Relaxed point defects in AgLuCu3In3Si4S16 (P-4)

Each is one defect in a periodic cell, named by the atoms that it adds and removes. Nearby atoms may have rearranged, and its site needn't be the most stable one. Unless it was free, the lattice is the bulk crystal's, which may come from another functional.

S in place of one Lu atom (Ag4Cu12In12Lu3S65Si16, charge -3), loosely relaxed in r2SCAN:
112
Lattice="11.3084 0 0 0 11.3084 0 0 0 19.7892" pbc="T T T"
Ag 5.604 5.489 0.018
Lu 8.901 2.799 0.173
S 0.586 2.376 1.006
S 6.97 1.68 1.441
S 1.209 7.154 1.411
S 4.241 4.088 1.524
S 6.895 7.196 1.5
S 4.46 9.843 1.554
S 9.761 4.714 1.714
S 9.933 9.66 1.678
S 1.341 0.652 1.92
Si 5.61 2.968 2.513
Si 5.676 8.51 2.627
Si 11.056 3.359 2.674
Si 11.3 8.346 2.655
S 4.348 1.662 3.71
S 9.835 1.952 3.716
S 4.314 7.267 3.729
S 7.006 4.098 3.755
S 1.354 4.187 3.806
S 1.398 9.461 3.794
S 7.031 9.694 3.791
S 9.954 7.23 3.885
In 0.184 0.233 4.407
In 5.681 0.08 5
Cu 2.874 2.853 5.011
In 5.676 5.684 5.034
Cu 2.932 8.416 5.123
Cu 8.537 8.554 5.122
Cu 8.394 2.966 5.157
In 0.035 5.711 5.234
S 9.815 10.189 6.121
S 1.606 1.358 6.231
S 7.244 1.446 6.426
S 4.057 4.316 6.381
S 7.287 7.063 6.413
S 4.09 9.967 6.365
S 9.707 4.306 6.496
S 1.665 7.08 6.513
Si 8.583 0.066 7.349
Si 2.799 0.014 7.37
Si 2.882 5.663 7.522
Si 8.482 5.701 7.522
S 4.167 1.214 8.517
S 9.909 1.253 8.549
S 1.452 10.115 8.524
S 7.214 10.142 8.482
S 1.491 4.442 8.591
S 7.122 4.477 8.62
S 4.242 6.878 8.627
S 9.878 6.909 8.595
Cu 5.695 0.01 9.788
Cu 0.019 0.009 9.866
In 2.849 2.807 9.893
In 8.513 2.822 9.872
Cu 0.024 5.664 9.895
Cu 5.677 5.667 9.949
In 2.838 8.534 9.868
In 8.503 8.546 9.872
S 1.231 1.453 11.208
S 6.872 1.459 11.165
S 4.449 4.183 11.221
S 10.122 4.194 11.203
S 1.242 7.134 11.189
S 6.924 7.149 11.205
S 4.502 9.873 11.159
S 10.125 9.863 11.216
Si 0.02 2.825 12.32
Si 5.679 2.815 12.313
Si 0.018 8.475 12.32
Si 5.687 8.502 12.301
S 4.323 1.612 13.419
S 9.945 1.598 13.373
S 1.4 4.022 13.4
S 7.044 4.046 13.381
S 9.975 7.234 13.398
S 4.315 7.268 13.35
S 1.4 9.704 13.364
S 7.044 9.703 13.412
Cu 8.486 2.808 14.704
In 5.622 5.625 14.745
Cu 8.456 8.398 14.71
Cu 2.901 8.524 14.671
In 0.029 11.3 14.734
In 5.686 0.014 14.792
Cu 2.868 2.838 14.764
In 0.062 5.629 14.792
S 1.706 7.03 15.929
S 9.658 9.93 15.947
S 1.623 1.337 15.995
S 9.7 4.27 16.005
S 4.072 9.956 16.024
S 7.305 1.387 16.077
S 4.076 4.293 16.084
S 7.255 6.951 16.064
Si 2.744 5.616 17.197
Si 8.53 5.62 17.181
Si 2.82 11.304 17.202
Si 8.505 11.273 17.152
S 1.465 9.79 17.929
S 1.478 4.275 18.06
S 9.835 6.97 18.16
S 7.155 10.024 18.206
S 9.883 1.043 18.32
S 7.413 4.337 18.431
S 4.022 6.898 18.355
S 3.757 1.216 18.519
Ag 5.654 0.135 19.68
Ag 0.038 5.428 19.656
Lu 8.476 8.454 19.739
Ag 0.119 10.707 19.745
Lu 2.79 8.624 19.786

S in place of one Lu atom (Ag4Cu12In12Lu3S65Si16, charge -5), relaxed in r2SCAN:
112
Lattice="11.3084 0 0 0 11.3084 0 0 0 19.7892" pbc="T T T"
Ag 5.52 5.612 0.042
Ag 5.92 0.033 0.118
Lu 8.881 2.791 0.169
S 0.456 2.307 0.926
S 1.291 7.399 1.264
S 7.007 1.751 1.533
S 4.233 4.048 1.457
S 6.924 7.157 1.563
S 9.876 9.689 1.584
S 9.731 4.705 1.707
S 4.521 9.805 1.699
S 1.185 0.576 1.85
Si 5.579 3.021 2.574
Si 11.011 3.317 2.625
Si 0.008 8.434 2.559
Si 5.703 8.434 2.737
S 4.32 1.581 3.605
S 9.807 1.944 3.729
S 1.348 4.144 3.666
S 4.342 7.207 3.833
S 10.005 7.254 3.766
S 1.363 9.531 3.786
S 6.894 4.174 3.864
S 7.046 9.663 3.872
In 0.097 0.217 4.535
Cu 2.733 2.677 4.827
In 5.633 0.066 5.016
Cu 8.364 3.008 5.141
In 0.059 5.695 5.109
Cu 2.88 8.421 5.09
Cu 8.663 8.564 5.077
In 5.589 5.704 5.403
S 3.903 4.02 6.217
S 9.794 10.188 6.199
S 1.534 1.374 6.257
S 4.007 9.996 6.343
S 7.223 1.459 6.411
S 9.806 4.284 6.449
S 1.67 6.975 6.434
S 7.515 7.064 6.37
Si 8.53 0.09 7.39
Si 2.938 5.512 7.36
Si 2.689 11.294 7.425
Si 8.638 5.704 7.512
S 4.571 6.684 7.938
S 1.404 10.088 8.53
S 7.17 10.179 8.538
S 4.135 1.152 8.562
S 9.894 1.238 8.578
S 7.253 4.494 8.592
S 9.986 6.914 8.63
S 1.559 4.506 8.659
Cu 5.629 5.709 9.708
In 8.54 8.552 9.84
Cu 5.673 0.003 9.933
In 2.874 2.805 9.896
In 8.572 2.847 9.896
In 3.253 8.462 9.886
Cu 0.034 11.283 9.888
Cu 0.067 5.698 9.983
S 6.79 7.252 11.026
S 4.482 4.307 11.107
S 1.239 1.446 11.222
S 6.877 1.579 11.197
S 10.17 4.191 11.238
S 1.231 7.105 11.314
S 10.106 9.844 11.254
S 4.617 10.248 11.698
Si 5.706 3.004 12.28
Si 11.304 8.41 12.334
Si 5.762 8.601 12.336
Si 0.047 2.808 12.351
S 4.385 7.289 13.335
S 9.965 1.625 13.444
S 4.32 1.901 13.434
S 1.411 4.013 13.447
S 7.1 4.191 13.368
S 9.914 7.19 13.438
S 1.335 9.684 13.416
S 7.24 9.565 13.506
In 5.604 11.264 14.366
Cu 2.899 8.487 14.613
Cu 8.43 2.842 14.725
In 0.029 5.621 14.767
In 5.635 5.685 14.771
Cu 8.52 8.279 14.847
In 0.039 11.303 14.787
Cu 2.876 2.951 14.885
S 7.162 1.335 15.923
S 1.732 6.968 15.878
S 4.085 9.968 15.883
S 9.625 9.955 15.968
S 1.688 1.354 16.066
S 9.696 4.259 16.056
S 4.139 4.357 16.196
S 7.248 6.945 16.185
Si 2.702 11.079 17.116
Si 8.387 11.305 17.053
Si 8.53 5.597 17.25
Si 2.782 5.7 17.266
S 1.231 9.632 17.653
S 9.761 1.096 18.214
S 1.59 4.338 18.206
S 9.836 6.95 18.225
S 7.087 10.027 18.153
S 4 7.085 18.373
S 7.376 4.348 18.494
S 3.532 0.367 18.916
Ag 0.03 10.699 19.54
Lu 2.831 9.063 19.643
Lu 8.382 8.444 19.716
Ag 0.099 5.511 19.754

S in place of one Lu atom (Ag4Cu12In12Lu3S65Si16, charge -2, atomic moments summing to 0.7 μB), loosely relaxed in r2SCAN:
112
Lattice="11.3084 0 0 0 11.3084 0 0 0 19.7892" pbc="T T T"
Lu 8.749 2.866 0.056
Ag 5.573 5.508 0.057
S 0.701 2.366 0.879
S 6.961 1.653 1.422
S 1.641 0.706 1.51
S 6.913 7.214 1.497
S 1.23 7.25 1.467
S 4.462 9.845 1.534
S 4.246 4.088 1.566
S 9.81 4.543 1.748
S 9.981 9.804 1.666
Si 5.612 2.932 2.52
Si 5.679 8.516 2.622
Si 11.155 3.201 2.662
Si 0.003 8.471 2.668
S 4.337 1.619 3.708
S 9.982 1.722 3.683
S 4.308 7.299 3.733
S 7.024 4.024 3.761
S 1.385 4.12 3.793
S 9.974 7.29 3.838
S 1.382 9.665 3.793
S 7.036 9.716 3.77
In 0.039 0.08 4.981
In 5.67 0.056 5.026
Cu 2.881 2.813 5.02
In 5.663 5.648 4.979
Cu 8.504 2.848 5.051
Cu 2.881 8.485 5.081
Cu 8.476 8.511 5.088
In 0.032 5.699 5.157
S 9.735 10.006 6.337
S 1.642 1.397 6.37
S 7.294 1.402 6.389
S 4.056 4.31 6.366
S 9.71 4.29 6.415
S 7.259 7.024 6.378
S 1.653 7.074 6.446
S 4.082 9.967 6.393
Si 2.848 0.016 7.466
Si 8.513 0.031 7.459
Si 2.873 5.672 7.487
Si 8.472 5.666 7.473
S 4.212 1.235 8.572
S 9.879 1.227 8.583
S 7.117 4.444 8.58
S 1.491 4.456 8.574
S 4.234 6.885 8.594
S 9.856 6.88 8.559
S 1.477 10.116 8.573
S 7.143 10.113 8.551
Cu 0.018 0.005 9.899
Cu 5.682 0.017 9.872
In 2.846 2.838 9.908
In 8.503 2.839 9.896
Cu 0.012 5.667 9.869
Cu 5.68 5.663 9.902
In 2.844 8.499 9.899
In 8.499 8.501 9.883
S 1.228 1.47 11.212
S 6.884 1.473 11.205
S 4.46 4.208 11.216
S 10.117 4.209 11.199
S 1.227 7.115 11.192
S 6.903 7.125 11.202
S 10.113 9.844 11.211
S 4.479 9.861 11.195
Si 0.012 2.84 12.32
Si 5.677 2.841 12.323
Si 0.01 8.465 12.32
Si 5.683 8.488 12.309
S 4.311 1.635 13.41
S 9.941 1.619 13.382
S 1.389 4.044 13.398
S 7.039 4.067 13.401
S 9.962 7.231 13.399
S 4.308 7.264 13.365
S 1.389 9.696 13.364
S 7.052 9.703 13.388
In 0.029 0.002 14.718
In 5.691 0.026 14.742
Cu 8.5 2.841 14.72
Cu 8.468 8.428 14.701
Cu 2.885 8.517 14.681
Cu 2.856 2.856 14.752
In 0.05 5.642 14.791
In 5.611 5.631 14.764
S 1.615 1.36 15.987
S 9.698 4.296 16.046
S 1.689 7.03 15.955
S 7.25 6.992 16.044
S 9.673 9.937 15.957
S 4.079 9.977 15.989
S 7.299 1.39 16.053
S 4.062 4.288 16.096
Si 8.482 11.273 17.127
Si 2.842 0.021 17.155
Si 2.755 5.626 17.211
Si 8.492 5.66 17.172
S 1.503 9.807 17.886
S 1.493 4.328 18.158
S 9.785 6.966 18.234
S 7.138 10.01 18.172
S 9.827 1.064 18.326
S 4.06 6.913 18.328
S 7.29 4.38 18.351
S 3.807 1.253 18.457
Ag 5.637 0.112 19.652
Ag 0.041 5.532 19.735
Lu 2.818 8.631 19.744
Ag 0.102 10.709 19.658
Lu 8.477 8.534 19.768

S in place of one Cu atom (Ag4Cu11In12Lu4S65Si16, charge +1), loosely relaxed in r2SCAN:
112
Lattice="11.3084 0 0 0 11.3084 0 0 0 19.7892" pbc="T T T"
Lu 2.884 2.809 0.021
Ag 0.043 5.564 0.007
Lu 2.852 8.474 -0.002
S 7.154 1.744 1.246
S 1.243 1.47 1.514
S 4.467 4.187 1.489
S 4.478 9.768 1.488
S 1.31 7.127 1.572
S 6.985 7.161 1.558
S 10.046 9.697 1.586
S 10.172 4.177 1.755
Si 5.85 2.895 2.471
Si 5.7 8.468 2.632
Si 11.256 2.637 2.679
Si 0.025 8.404 2.665
S 4.539 1.511 3.355
S 9.84 1.472 3.748
S 7.107 4.087 3.72
S 4.319 7.269 3.733
S 9.99 7.184 3.812
S 1.356 9.681 3.753
S 7.062 9.665 3.763
S 1.304 3.686 4.095
In 5.708 0.063 4.954
S 2.227 2.054 4.953
Cu 2.858 8.468 5.02
In 11.105 11.089 5.041
Cu 8.479 2.808 5.058
In 5.661 5.628 5.05
Cu 8.472 8.392 5.057
In 11.271 5.771 5.404
S 3.9 10.15 6.223
S 7.238 1.382 6.393
S 4.063 4.367 6.401
S 7.252 6.989 6.399
S 9.662 4.233 6.454
S 1.694 7.125 6.46
S 9.585 9.831 6.487
S 1.138 1.313 6.653
Si 8.426 5.627 7.531
Si 2.94 5.726 7.523
Si 8.388 11.284 7.515
Si 2.773 0.027 7.563
S 4.139 1.294 8.549
S 9.766 1.176 8.616
S 7.056 4.423 8.616
S 1.508 4.524 8.578
S 9.819 6.855 8.585
S 4.262 6.981 8.624
S 1.436 10.082 8.611
S 7.002 10.082 8.589
Cu 5.586 0.046 9.888
Cu 11.287 0.009 9.906
In 8.454 2.844 9.943
Cu 5.655 5.695 9.934
Cu 11.306 5.674 9.89
In 8.451 8.504 9.896
In 2.806 2.899 9.951
In 2.843 8.498 9.986
S 1.204 1.471 11.201
S 6.824 1.469 11.214
S 4.431 4.246 11.25
S 10.099 4.21 11.207
S 1.198 7.12 11.223
S 6.871 7.143 11.248
S 10.073 9.861 11.213
S 4.423 9.912 11.267
Si 11.3 2.836 12.313
Si 5.643 2.855 12.328
Si 5.66 8.528 12.332
Si 11.29 8.493 12.315
S 4.268 1.64 13.408
S 9.925 1.619 13.389
S 1.378 4.045 13.389
S 7.042 4.061 13.392
S 4.278 7.307 13.402
S 9.919 7.267 13.387
S 1.367 9.707 13.386
S 7.048 9.74 13.397
In 0.013 0.023 14.705
In 5.66 0.032 14.709
Cu 2.82 2.844 14.734
Cu 8.491 2.845 14.715
In 0.007 5.666 14.69
In 5.664 5.686 14.69
Cu 2.809 8.498 14.728
Cu 8.497 8.511 14.704
S 1.61 1.378 16.046
S 7.278 1.386 16.026
S 4.063 4.311 16.011
S 9.714 4.302 16.027
S 1.594 7.024 16.035
S 7.276 7.059 16.008
S 9.726 9.948 16.015
S 4.052 9.963 16.013
Si 2.843 0.01 17.127
Si 8.495 0.005 17.099
Si 2.847 5.671 17.11
Si 8.465 5.669 17.093
S 9.833 1.232 18.209
S 4.152 1.258 18.243
S 1.594 4.369 18.246
S 7.151 4.399 18.16
S 4.141 6.969 18.184
S 1.56 10.031 18.235
S 7.189 10.036 18.178
S 9.778 6.851 18.293
Lu 8.78 3.076 19.619
Ag 5.696 5.75 19.718
Ag 5.764 0.038 19.782
Lu 8.474 8.493 19.754
Ag 11.265 11.194 19.777

S in place of one Si atom (Ag4Cu12In12Lu4S65Si15, charge +2), relaxed in r2SCAN:
112
Lattice="11.3084 0 0 0 11.3084 0 0 0 19.7892" pbc="T T T"
Ag 5.655 0.007 0.004
Ag 11.303 0.004 0
Lu 2.825 2.835 0.017
Lu 8.485 2.817 0.018
Ag 0.009 5.649 0.001
Ag 5.654 5.646 0.003
S 1.269 7.185 1.544
S 6.916 7.186 1.545
S 4.391 9.776 1.546
S 10.04 9.777 1.543
S 1.264 1.526 1.555
S 6.918 1.525 1.566
S 4.391 4.127 1.566
S 10.047 4.127 1.556
Si 0.002 2.826 2.666
Si 5.655 2.826 2.675
Si 0 8.481 2.654
Si 5.654 8.481 2.664
S 9.938 7.26 3.749
S 1.372 9.703 3.748
S 4.282 1.608 3.772
S 9.94 1.608 3.764
S 1.37 4.045 3.764
S 7.027 4.045 3.771
S 4.287 7.265 3.77
S 7.021 9.695 3.771
Cu 2.828 2.83 5.072
Cu 8.483 2.823 5.072
In 5.665 5.662 5.074
In 11.304 5.655 5.059
Cu 2.819 8.485 5.062
Cu 8.491 8.478 5.063
In 0.007 11.307 5.059
In 5.645 11.3 5.074
S 1.605 1.383 6.412
S 7.273 1.361 6.403
S 4.037 4.292 6.404
S 9.705 4.272 6.411
S 1.59 7.046 6.401
S 7.282 7.031 6.416
S 4.027 9.93 6.416
S 9.72 9.918 6.401
Si 2.819 0.008 7.478
Si 8.491 5.646 7.479
Si 2.82 5.678 7.46
Si 8.491 11.285 7.461
S 4.213 1.188 8.604
S 9.873 1.211 8.562
S 1.439 4.443 8.562
S 7.097 4.464 8.603
S 9.863 6.841 8.625
S 4.196 6.877 8.571
S 1.451 10.121 8.627
S 7.116 10.084 8.572
In 8.4 2.755 9.794
In 2.914 2.901 9.791
Cu 0.023 0.023 9.929
Cu 11.287 5.628 9.929
Cu 5.633 5.679 9.901
In 2.846 8.479 9.888
In 8.467 8.481 9.888
Cu 5.678 11.281 9.901
S 6.877 1.435 11.233
S 1.178 1.478 11.199
S 4.435 4.217 11.235
S 10.135 4.177 11.201
S 1.227 7.109 11.226
S 6.872 7.107 11.218
S 4.439 9.854 11.219
S 10.086 9.852 11.227
S 0.005 2.826 12.29
Si 5.656 2.826 12.303
Si 0.002 8.48 12.304
Si 5.655 8.48 12.304
S 4.277 1.604 13.375
S 9.942 1.645 13.391
S 1.369 4.004 13.391
S 7.035 4.047 13.376
S 4.278 7.267 13.388
S 9.914 7.263 13.371
S 1.398 9.697 13.37
S 7.034 9.691 13.388
Cu 8.514 2.791 14.677
Cu 2.799 2.854 14.678
In 5.659 5.668 14.698
Cu 2.848 8.498 14.713
Cu 8.463 8.46 14.715
In 5.653 11.29 14.696
In 11.243 5.726 14.777
In 0.067 11.234 14.776
S 1.608 1.377 16.034
S 7.289 1.364 15.973
S 4.021 4.287 15.974
S 9.703 4.274 16.034
S 1.622 7.026 16.002
S 7.257 7.007 16.034
S 9.689 9.934 16.005
S 4.054 9.952 16.032
Si 2.847 0.01 17.147
Si 8.495 0.01 17.127
Si 2.815 5.642 17.126
Si 8.464 5.64 17.147
S 4.139 1.29 18.226
S 9.792 1.278 18.212
S 1.518 4.375 18.211
S 7.171 4.361 18.227
S 4.126 6.897 18.211
S 9.775 6.905 18.226
S 1.536 10.054 18.226
S 7.183 10.063 18.211
Lu 2.835 8.475 19.783
Lu 8.475 8.486 19.782

S in place of one Si atom (Ag4Cu12In12Lu4S65Si15, charge +1, atomic moments summing to 0.8 μB), relaxed in r2SCAN:
112
Lattice="11.3084 0 0 0 11.3084 0 0 0 19.7892" pbc="T T T"
Ag 11.304 0.008 0.002
Lu 2.827 2.835 0.021
Lu 8.482 2.819 0.021
Ag 0.01 5.642 0.001
S 1.272 7.196 1.533
S 10.038 9.765 1.534
S 1.264 1.524 1.562
S 6.903 1.516 1.553
S 4.407 4.136 1.554
S 10.047 4.128 1.561
S 6.927 7.185 1.551
S 4.382 9.776 1.552
Si 0.001 2.826 2.668
Si 5.655 2.826 2.666
Si 0.001 8.48 2.651
Si 5.655 8.48 2.657
S 4.283 1.612 3.767
S 9.939 1.604 3.762
S 1.371 4.047 3.762
S 7.027 4.04 3.767
S 4.292 7.261 3.766
S 9.944 7.258 3.753
S 1.366 9.702 3.753
S 7.018 9.698 3.766
Cu 2.829 2.832 5.071
Cu 8.482 2.819 5.071
In 0 5.654 5.069
In 5.665 5.657 5.075
Cu 2.823 8.482 5.06
Cu 8.488 8.479 5.061
In 0.002 11.306 5.069
In 5.646 11.304 5.075
S 1.607 1.38 6.403
S 7.267 1.364 6.403
S 4.044 4.288 6.403
S 9.705 4.271 6.403
S 1.604 7.036 6.401
S 7.286 7.02 6.408
S 4.025 9.941 6.407
S 9.707 9.926 6.401
Si 2.818 0.012 7.488
Si 8.494 5.64 7.487
Si 2.829 5.668 7.474
Si 8.483 11.294 7.475
S 4.203 1.207 8.6
S 9.865 1.216 8.567
S 1.449 4.438 8.567
S 7.114 4.447 8.606
S 9.862 6.844 8.615
S 4.203 6.878 8.574
S 1.449 10.12 8.616
S 7.109 10.083 8.573
Cu 0.019 0.029 9.928
In 8.44 2.773 9.858
In 2.877 2.88 9.851
Cu 11.294 5.627 9.925
Cu 5.657 5.679 9.896
In 2.842 8.487 9.892
In 8.469 8.476 9.893
Cu 5.656 11.282 9.894
S 6.851 1.44 11.214
S 1.169 1.493 11.216
S 4.461 4.212 11.214
S 10.15 4.164 11.217
S 1.222 7.123 11.209
S 6.874 7.111 11.231
S 10.09 9.839 11.209
S 4.437 9.852 11.23
S 0.009 2.831 12.348
Si 5.656 2.826 12.317
Si 0.002 8.481 12.315
Si 5.656 8.483 12.322
S 9.692 1.385 13.311
S 1.609 4.256 13.305
S 4.267 1.633 13.401
S 7.045 4.017 13.401
S 4.277 7.266 13.404
S 9.942 7.258 13.397
S 1.367 9.706 13.399
S 7.035 9.698 13.406
In 5.644 -0.001 14.703
Cu 8.528 2.674 14.678
Cu 2.782 2.973 14.675
In 0.054 5.67 14.704
In 5.669 5.654 14.699
Cu 2.826 8.492 14.722
Cu 8.484 8.47 14.723
In 11.248 11.291 14.706
S 1.583 1.396 15.946
S 9.725 4.254 15.946
S 7.277 6.998 16.023
S 4.033 9.963 16.024
S 7.228 1.36 16.062
S 4.079 4.294 16.053
S 1.628 7.032 16.053
S 9.681 9.925 16.061
Si 2.798 0.038 17.086
Si 8.509 5.614 17.086
Si 2.843 5.657 17.15
Si 8.466 11.302 17.155
S 4.093 1.303 18.194
S 9.773 1.272 18.233
S 7.214 4.348 18.194
S 1.536 4.378 18.228
S 9.801 6.878 18.195
S 1.508 10.08 18.196
S 4.138 6.909 18.268
S 7.171 10.05 18.272
Ag 5.584 0.035 19.776
Ag 5.724 5.617 19.775
Lu 8.496 8.442 19.764
Lu 2.816 8.517 19.763

S in place of one In atom (Ag4Cu12In11Lu4S65Si16, charge +1), relaxed in r2SCAN:
112
Lattice="11.3084 0 0 0 11.3084 0 0 0 19.7892" pbc="T T T"
Lu 2.864 2.811 -0.001
Ag 11.155 5.413 0.032
Ag 11.26 11.294 0.005
Lu 2.773 8.482 0.071
S 4.466 4.096 1.532
S 1.137 7.075 1.45
S 4.46 9.765 1.519
S 1.298 1.489 1.577
S 7.001 1.492 1.579
S 6.957 7.149 1.559
S 10.01 9.774 1.566
S 10 3.985 1.76
Si 0.014 8.458 2.617
Si 5.682 8.454 2.639
Si 0.185 2.847 2.713
Si 5.71 2.797 2.65
S 1.505 9.639 3.509
S 4.322 1.586 3.737
S 1.488 4.161 3.735
S 4.307 7.217 3.725
S 7.065 4.016 3.777
S 9.946 7.288 3.78
S 7.027 9.669 3.766
S 10.267 1.669 4.17
Cu 2.754 8.45 4.906
Cu 2.917 2.888 5.02
In 5.686 5.646 5.073
In 0.007 5.699 5.076
Cu 8.487 8.516 5.146
In 5.665 11.276 5.066
S 0.232 0.391 5.168
Cu 8.451 2.842 5.191
S 1.616 1.544 6.333
S 3.959 9.95 6.313
S 7.255 1.332 6.402
S 4.09 4.286 6.424
S 9.73 4.313 6.425
S 1.643 7.038 6.378
S 7.262 7.034 6.407
S 9.651 9.867 6.467
Si 2.845 5.667 7.484
Si 8.491 5.679 7.511
Si 8.463 11.244 7.501
Si 2.789 11.295 7.451
S 4.13 1.25 8.505
S 1.392 10.12 8.519
S 9.822 1.202 8.565
S 1.452 4.452 8.555
S 7.109 4.455 8.574
S 4.206 6.895 8.568
S 9.856 6.903 8.591
S 7.044 10.091 8.608
Cu 5.58 0.026 9.87
Cu 11.285 0.021 9.887
In 8.473 2.82 9.891
In 2.796 2.855 9.924
Cu 5.642 5.664 9.887
Cu 11.299 5.655 9.885
In 2.794 8.503 9.86
In 8.456 8.496 9.922
S 1.206 1.452 11.211
S 6.826 1.467 11.184
S 4.424 4.213 11.207
S 10.085 4.197 11.201
S 1.207 7.124 11.189
S 6.851 7.108 11.221
S 4.407 9.855 11.198
S 10.086 9.866 11.212
Si 5.63 2.834 12.31
Si 11.298 2.828 12.307
Si 5.63 8.481 12.307
Si 11.297 8.485 12.301
S 4.254 1.623 13.397
S 9.92 1.61 13.381
S 1.368 4.041 13.39
S 7.011 4.042 13.391
S 4.252 7.27 13.392
S 9.919 7.264 13.377
S 1.371 9.689 13.39
S 7.009 9.693 13.388
In 5.632 -0.001 14.7
In 11.306 -0.001 14.694
Cu 2.81 2.835 14.736
Cu 8.465 2.82 14.704
In 5.632 5.659 14.707
In 11.292 5.654 14.697
Cu 2.8 8.467 14.734
Cu 8.468 8.472 14.711
S 1.599 1.355 16.036
S 7.253 1.355 16.014
S 4.025 4.306 16.046
S 9.692 4.274 16.012
S 7.253 7.007 16.033
S 4.035 9.934 16.027
S 9.703 9.932 16.015
S 1.567 7.017 16.051
Si 8.464 5.623 17.117
Si 2.794 5.659 17.149
Si 2.824 11.299 17.131
Si 8.477 11.297 17.102
S 4.14 1.258 18.226
S 9.778 1.261 18.215
S 7.168 4.349 18.223
S 7.182 10.028 18.205
S 1.523 4.351 18.258
S 9.767 6.841 18.275
S 4.067 6.934 18.28
S 1.533 10.052 18.269
Ag 5.707 0.027 19.766
Lu 8.511 2.821 19.773
Ag 5.674 5.681 19.751
Lu 8.481 8.477 19.768

Ag in place of one S atom (Ag5Cu12In12Lu4S63Si16, charge +1), relaxed in r2SCAN:
112
Lattice="11.3084 0 0 0 11.3084 0 0 0 19.7892" pbc="T T T"
Lu 2.829 8.482 0.006
Lu 8.473 8.478 0.01
Ag 5.629 11.291 0.048
S 1.263 1.533 1.54
S 10.028 4.136 1.518
S 6.891 1.559 1.588
S 4.356 4.133 1.581
S 6.922 7.143 1.552
S 1.274 7.167 1.56
S 4.391 9.737 1.608
S 10.052 9.763 1.569
Si 11.287 2.834 2.617
Si 5.669 2.893 2.687
Si 5.663 8.414 2.689
Si 0.009 8.46 2.667
S 9.919 1.626 3.728
S 1.355 4.076 3.707
S 7.049 9.66 3.747
S 6.992 4.123 3.816
S 4.289 7.22 3.811
S 9.958 7.243 3.785
S 1.366 9.694 3.771
S 4.366 1.671 3.894
Cu 2.545 2.515 4.804
Cu 8.476 2.866 5.027
In 11.236 11.273 5.023
In 11.302 5.638 5.109
Cu 8.47 8.444 5.085
Cu 2.838 8.483 5.057
In 5.723 11.246 5.082
In 5.503 5.57 5.27
S 1.498 1.382 6.403
S 7.296 1.377 6.365
S 9.701 4.259 6.416
S 1.71 6.946 6.364
S 7.246 7.005 6.401
S 9.684 9.915 6.403
S 4.02 9.975 6.384
Ag 4.23 3.596 6.742
Si 2.809 0.047 7.445
Si 8.49 0.006 7.488
Si 2.925 5.607 7.49
Si 8.473 5.65 7.476
S 4.185 1.393 8.464
S 9.862 1.225 8.569
S 1.498 4.443 8.585
S 7.095 4.421 8.568
S 4.252 6.871 8.568
S 9.854 6.869 8.555
S 7.092 10.118 8.558
S 1.493 10.159 8.601
Cu 5.637 0.087 9.822
Cu 11.294 0.019 9.899
In 8.484 2.818 9.9
Cu 5.675 5.654 9.896
Cu 11.305 5.665 9.872
In 2.845 8.486 9.881
In 8.479 8.498 9.87
In 2.793 2.859 10.028
S 6.853 1.47 11.2
S 4.452 4.234 11.242
S 10.121 4.189 11.178
S 1.223 7.126 11.188
S 6.881 7.135 11.201
S 4.453 9.895 11.151
S 10.091 9.859 11.193
S 1.214 1.425 11.256
Si 5.667 2.845 12.326
Si 11.304 2.826 12.326
Si 5.665 8.526 12.276
Si 11.307 8.492 12.295
S 4.282 1.63 13.394
S 9.918 1.618 13.395
S 1.373 4.046 13.394
S 7.048 4.061 13.392
S 4.277 7.314 13.352
S 9.928 7.273 13.371
S 1.372 9.709 13.377
S 7.042 9.73 13.368
In 5.659 0.011 14.705
In 11.303 0.002 14.71
Cu 2.828 2.836 14.723
Cu 8.48 2.838 14.731
In 5.649 5.692 14.672
In 11.304 5.673 14.703
Cu 2.829 8.501 14.702
Cu 8.476 8.494 14.698
S 1.61 1.366 16.028
S 7.258 1.374 16.036
S 4.055 4.317 16.004
S 9.706 4.304 16.028
S 1.611 7.037 16.012
S 7.255 7.038 16.013
S 4.055 9.95 16.02
S 9.692 9.947 16.025
Si 8.479 0.005 17.13
Si 2.831 5.672 17.11
Si 8.473 5.668 17.112
Si 2.832 11.307 17.123
S 4.132 1.253 18.247
S 9.781 1.266 18.241
S 1.533 4.398 18.211
S 7.174 4.399 18.218
S 4.126 6.929 18.233
S 9.767 6.936 18.224
S 1.535 10.036 18.229
S 7.181 10.063 18.26
Lu 2.828 2.837 19.767
Lu 8.45 2.825 19.769
Ag 5.628 5.629 19.784
Ag 0.007 5.675 19.759
Ag 11.307 11.286 19.783
